Relaxed structures: Fm-3m BaSe(100) on F-43m ZnS(100)

5 cells of BaSe(100) on 8 of ZnS(100), with [031] along [001]; the film is strained by +2.8% and +2.8% in the plane and −0.8% along its normal. The learned potential PET-MAD placed the film on the substrate, for up to three pairs of terminations. DFT then relaxed up to 6 Å on each side of the interface, with the rest of the substrate held and the rest of the film rigid, and the same atoms of each slab alone.

The interface (30 Ba, 56 S, 30 Se and 56 Zn atoms), relaxed in r2SCAN+rVV10:
172
Lattice="7.595 7.595 0 -7.595 7.595 0 0 0 50.4" pbc="T T F"
Zn 1.893 1.901 7.333
Zn -1.904 5.698 7.333
Zn 5.691 5.698 7.333
Zn 1.893 9.496 7.333
S -0.214 1.901 7.533
S -4.012 5.699 7.533
S 0.205 5.699 7.529
S 3.583 5.699 7.533
S -3.593 9.496 7.529
S -0.214 9.496 7.533
S 4.002 9.496 7.529
S 0.205 13.294 7.529
Zn -0.002 0.001 8.92
Zn -3.799 3.799 8.92
Zn -0.002 3.801 8.919
Zn 3.796 3.799 8.92
Zn -3.8 7.598 8.919
Zn -0.002 7.596 8.92
Zn 3.795 7.598 8.919
Zn -0.002 11.396 8.919
S -1.901 3.815 10.272
S 1.896 3.783 10.27
S -5.698 7.613 10.272
S -1.901 7.58 10.27
S 1.897 7.613 10.272
S 5.694 7.58 10.27
S -1.901 11.41 10.272
S 1.896 11.378 10.27
Zn -1.898 1.899 11.61
Zn 1.899 1.901 11.631
Zn -5.696 5.696 11.61
Zn -1.898 5.698 11.631
Zn 1.899 5.696 11.61
Zn 5.697 5.698 11.631
Zn -1.898 9.494 11.61
Zn 1.899 9.496 11.631
S 0 1.899 12.953
S -3.797 5.696 12.953
S 0 5.696 12.953
S 3.798 5.696 12.953
S -3.798 9.494 12.953
S 0 9.494 12.953
S 3.798 9.494 12.953
S 0 13.291 12.953
Zn 0 0 14.296
Zn -3.798 3.798 14.296
Zn 0 3.798 14.296
Zn 3.798 3.798 14.296
Zn -3.798 7.595 14.296
Zn 0 7.595 14.296
Zn 3.798 7.595 14.296
Zn 0 11.393 14.296
S -1.899 3.797 15.639
S 1.899 3.797 15.639
S -5.696 7.595 15.639
S -1.899 7.595 15.639
S 1.899 7.595 15.639
S 5.696 7.595 15.639
S -1.899 11.393 15.639
S 1.899 11.393 15.639
Zn -1.899 1.899 16.981
Zn 1.899 1.899 16.981
Zn -5.696 5.696 16.981
Zn -1.899 5.696 16.981
Zn 1.899 5.696 16.981
Zn 5.696 5.696 16.981
Zn -1.899 9.494 16.981
Zn 1.899 9.494 16.981
S 0 1.899 18.324
S -3.797 5.696 18.324
S 0 5.696 18.324
S 3.798 5.696 18.324
S -3.798 9.494 18.324
S 0 9.494 18.324
S 3.798 9.494 18.324
S 0 13.291 18.324
Zn -3.795 3.797 19.68
Zn -0.072 3.795 19.656
Zn -7.591 7.595 19.663
Zn -3.747 7.598 19.668
Zn 0.003 7.595 19.667
Zn 3.752 7.592 19.668
Zn -3.794 11.393 19.653
Zn 0.08 11.395 19.656
S 1.85 3.817 20.921
S -1.844 11.371 20.92
S 5.668 7.546 20.972
S -5.662 7.639 20.972
S -1.929 3.787 21.081
S -1.862 7.591 21.058
S 1.867 7.592 21.057
S 1.936 11.398 21.081
Zn 1.977 1.981 22.286
Zn 1.734 5.644 22.337
Zn -5.745 5.785 22.331
Zn 5.754 9.399 22.33
Zn -1.731 9.541 22.334
Zn -1.969 13.203 22.288
Zn -1.978 5.722 22.431
Zn 1.987 9.46 22.432
S 0.109 1.666 23.645
S 3.663 5.379 23.561
S -3.658 9.81 23.558
S -0.101 13.516 23.646
S -0.109 5.604 23.843
S -3.899 5.778 23.83
S 3.91 9.41 23.829
S 0.114 9.58 23.835
Zn -0.684 3.536 24.531
Zn 4.138 7.278 24.516
Zn -4.123 7.91 24.517
Zn 0.691 11.645 24.529
Ba 1.712 4.863 26.482
Ba -7.579 7.591 26.453
Ba -1.677 10.319 26.502
Se -1.344 3.086 26.802
Ba -2.8 5.903 26.836
Se 4.56 6.498 26.806
Se -4.532 8.692 26.809
Ba 2.833 9.282 26.841
Se 1.366 12.098 26.798
Se 0.018 7.593 26.979
Se 1.603 4.548 29.904
Se -1.572 10.635 29.904
Ba -1.427 3.014 30.02
Se -3.04 6.003 30.044
Ba 4.584 6.103 30.001
Se -7.58 7.591 29.956
Ba -4.557 9.075 30.003
Se 3.071 9.18 30.046
Ba 1.458 12.164 30.019
Ba 0.018 7.586 30.068
Se -1.503 3.031 33.275
Ba 1.535 4.55 33.275
Ba -3.022 6.069 33.275
Se 4.573 6.069 33.275
Ba -7.579 7.588 33.275
Se 0.015 7.588 33.275
Se -4.541 9.107 33.275
Ba 3.054 9.107 33.275
Ba -1.503 10.626 33.275
Se 1.535 12.145 33.275
Ba -1.503 3.031 36.554
Se 1.535 4.55 36.554
Se -3.022 6.069 36.554
Ba 4.573 6.069 36.554
Se -7.579 7.588 36.554
Ba 0.015 7.588 36.554
Ba -4.541 9.107 36.554
Se 3.054 9.107 36.554
Se -1.503 10.626 36.554
Ba 1.535 12.145 36.554
Se -1.503 3.034 39.842
Ba 1.541 4.554 39.849
Ba -3.017 6.073 39.849
Se 4.573 6.072 39.842
Ba -7.573 7.592 39.849
Se 0.016 7.591 39.842
Se -4.541 9.11 39.842
Ba 3.059 9.111 39.849
Ba -1.498 10.63 39.849
Se 1.535 12.148 39.842
Ba -1.5 3.031 43.04
Ba 4.577 6.069 43.04
Ba 0.019 7.588 43.04
Ba -4.537 9.107 43.04
Ba 1.538 12.145 43.04
Se 1.538 4.551 43.067
Se -3.019 6.069 43.067
Se -7.576 7.589 43.067
Se 3.056 9.107 43.067
Se -1.5 10.627 43.067

The strained slab of Fm-3m BaSe(100) alone (30 Ba and 30 Se atoms), relaxed in r2SCAN+rVV10:
60
Lattice="7.595 7.595 0 -7.595 7.595 0 0 0 30.24" pbc="T T F"
Se -1.498 3.028 6.962
Ba 1.54 4.546 6.994
Ba -3.02 6.069 6.995
Se 4.575 6.071 6.964
Ba -7.576 7.591 6.994
Se 0.019 7.59 6.964
Se -4.537 9.108 6.963
Ba 3.058 9.105 6.995
Ba -1.498 10.626 6.995
Se 1.539 12.147 6.963
Ba -1.502 3.03 10.188
Se 1.536 4.553 10.195
Se -3.021 6.071 10.195
Ba 4.575 6.07 10.188
Se -7.579 7.591 10.196
Ba 0.016 7.588 10.186
Ba -4.541 9.108 10.189
Se 3.057 9.113 10.197
Se -1.502 10.629 10.196
Ba 1.537 12.145 10.187
Se -1.503 3.031 13.485
Ba 1.535 4.55 13.485
Ba -3.022 6.069 13.485
Se 4.573 6.069 13.485
Ba -7.579 7.588 13.485
Se 0.015 7.588 13.485
Se -4.541 9.107 13.485
Ba 3.054 9.107 13.485
Ba -1.503 10.626 13.485
Se 1.535 12.145 13.485
Ba -1.503 3.031 16.765
Se 1.535 4.55 16.765
Se -3.022 6.069 16.765
Ba 4.573 6.069 16.765
Se -7.579 7.588 16.765
Ba 0.015 7.588 16.765
Ba -4.541 9.107 16.765
Se 3.054 9.107 16.765
Se -1.503 10.626 16.765
Ba 1.535 12.145 16.765
Se -1.503 3.034 20.052
Ba 1.541 4.554 20.06
Ba -3.017 6.073 20.06
Se 4.573 6.072 20.052
Ba -7.573 7.592 20.06
Se 0.016 7.591 20.052
Se -4.541 9.11 20.052
Ba 3.059 9.111 20.06
Ba -1.498 10.63 20.06
Se 1.535 12.148 20.052
Ba -1.5 3.031 23.25
Se 1.538 4.551 23.278
Se -3.019 6.069 23.278
Ba 4.577 6.069 23.25
Se -7.576 7.589 23.278
Ba 0.019 7.588 23.25
Ba -4.537 9.107 23.25
Se 3.056 9.107 23.278
Se -1.5 10.627 23.278
Ba 1.538 12.145 23.25

The interface (30 Ba, 56 S, 30 Se and 56 Zn atoms), relaxed in r2SCAN+rVV10:
172
Lattice="7.595 7.595 0 -7.595 7.595 0 0 0 51.84" pbc="T T F"
S -0.005 1.899 6.635
S -3.802 5.696 6.635
S 3.793 5.696 6.635
S -0.005 9.494 6.635
Zn -0.004 0.452 8.244
Zn -0.002 3.349 8.243
Zn -3.801 4.25 8.244
Zn 3.794 4.25 8.244
Zn -3.8 7.146 8.243
Zn 3.795 7.146 8.243
Zn -0.004 8.047 8.244
Zn -0.002 10.944 8.243
S -1.901 3.8 9.506
S 1.893 3.801 9.508
S -5.699 7.598 9.506
S -1.905 7.598 9.508
S 1.896 7.598 9.506
S 5.69 7.598 9.508
S -1.902 11.396 9.506
S 1.893 11.396 9.508
Zn -1.876 5.699 10.86
Zn 1.87 5.699 10.862
Zn -5.673 9.497 10.86
Zn -1.927 9.497 10.862
Zn 1.922 9.497 10.86
Zn 5.668 9.497 10.862
Zn -1.876 13.294 10.86
Zn 1.87 13.294 10.862
S -0.003 1.899 12.188
S -3.8 5.696 12.188
S -0.003 5.697 12.217
S 3.795 5.696 12.188
S -3.8 9.494 12.217
S -0.003 9.494 12.188
S 3.795 9.494 12.217
S -0.003 13.292 12.217
Zn 0 0 13.543
Zn -3.798 3.798 13.543
Zn 0 3.798 13.543
Zn 3.798 3.798 13.543
Zn -3.798 7.595 13.543
Zn 0 7.595 13.543
Zn 3.798 7.595 13.543
Zn 0 11.393 13.543
S -1.899 3.797 14.886
S 1.899 3.797 14.886
S -5.696 7.595 14.886
S -1.899 7.595 14.886
S 1.899 7.595 14.886
S 5.696 7.595 14.886
S -1.899 11.393 14.886
S 1.899 11.393 14.886
Zn -1.899 1.899 16.228
Zn 1.899 1.899 16.228
Zn -5.696 5.696 16.228
Zn -1.899 5.696 16.228
Zn 1.899 5.696 16.228
Zn 5.696 5.696 16.228
Zn -1.899 9.494 16.228
Zn 1.899 9.494 16.228
S 0 1.899 17.571
S -3.797 5.696 17.571
S 0 5.696 17.571
S 3.798 5.696 17.571
S -3.798 9.494 17.571
S 0 9.494 17.571
S 3.798 9.494 17.571
S 0 13.291 17.571
Zn 0 0 18.914
Zn -3.798 3.798 18.914
Zn 0 3.798 18.914
Zn 3.798 3.798 18.914
Zn -3.798 7.595 18.914
Zn 0 7.595 18.914
Zn 3.798 7.595 18.914
Zn 0 11.393 18.914
S -1.9 7.597 20.248
S 5.696 7.594 20.248
S 1.899 11.395 20.237
S -1.896 3.816 20.266
S 1.9 3.799 20.259
S -5.7 7.63 20.268
S 1.904 7.563 20.267
S -1.903 11.382 20.267
Zn 1.898 1.943 21.639
Zn -1.895 5.734 21.616
Zn 1.907 5.656 21.636
Zn 5.691 5.708 21.59
Zn -1.91 9.463 21.614
Zn 1.905 9.5 21.562
Zn 5.701 9.485 21.58
Zn 1.89 13.289 21.565
S -3.826 5.723 22.923
S 0.023 9.468 22.915
S 3.8 9.48 22.918
S -0.001 13.304 22.926
S -0.03 1.942 22.984
S 0.002 5.697 22.991
S 3.824 5.659 22.999
S -3.797 9.502 23.002
Zn -3.426 3.793 24.167
Zn -7.19 7.616 24.214
Zn -4.321 7.59 24.226
Zn 0.505 7.6 24.223
Zn 3.393 7.582 24.22
Zn -0.365 11.385 24.173
Zn -0.528 3.814 24.274
Zn -3.261 11.381 24.297
S -2.035 4.012 25.832
S 1.952 7.788 25.84
S -5.764 7.472 25.856
S -1.745 11.205 25.852
Se 5.697 7.747 28.744
Ba 1.148 1.659 28.839
Ba 2.64 6.25 28.845
Ba 4.194 10.788 28.849
Ba -0.396 12.321 28.836
Se -0.317 4.739 28.862
Se -4.882 6.189 28.914
Ba -1.896 7.767 28.906
Se 1.097 9.337 28.894
Se -3.499 10.78 28.866
Se 1.129 1.67 32.081
Ba -0.369 4.719 32.091
Ba -4.941 6.233 32.108
Se 2.662 6.259 32.086
Se -1.899 7.765 32.096
Ba 5.694 7.759 32.063
Ba 1.141 9.294 32.102
Ba -3.433 10.806 32.092
Se 4.196 10.789 32.085
Se -0.401 12.327 32.079
Ba 1.137 1.687 35.375
Se -0.382 4.725 35.375
Se -4.939 6.244 35.375
Ba 2.656 6.244 35.375
Ba -1.901 7.763 35.375
Se 5.694 7.763 35.375
Se 1.137 9.282 35.375
Se -3.42 10.801 35.375
Ba 4.175 10.801 35.375
Ba -0.382 12.32 35.375
Se 1.137 1.687 38.654
Ba -0.382 4.725 38.654
Ba -4.939 6.244 38.654
Se 2.656 6.244 38.654
Se -1.901 7.763 38.654
Ba 5.694 7.763 38.654
Ba 1.137 9.282 38.654
Ba -3.42 10.801 38.654
Se 4.175 10.801 38.654
Se -0.382 12.32 38.654
Ba 1.143 1.691 41.949
Se -0.382 4.728 41.942
Se -4.939 6.247 41.942
Ba 2.662 6.248 41.949
Ba -1.895 7.766 41.949
Se 5.694 7.766 41.942
Se 1.137 9.285 41.942
Se -3.42 10.803 41.942
Ba 4.181 10.805 41.949
Ba -0.376 12.323 41.949
Ba -0.378 4.724 45.14
Ba -4.935 6.244 45.14
Ba 5.698 7.763 45.14
Ba 1.141 9.281 45.14
Ba -3.416 10.801 45.14
Se 1.14 1.687 45.168
Se 2.659 6.244 45.168
Se -1.898 7.763 45.168
Se 4.178 10.801 45.168
Se -0.379 12.32 45.168
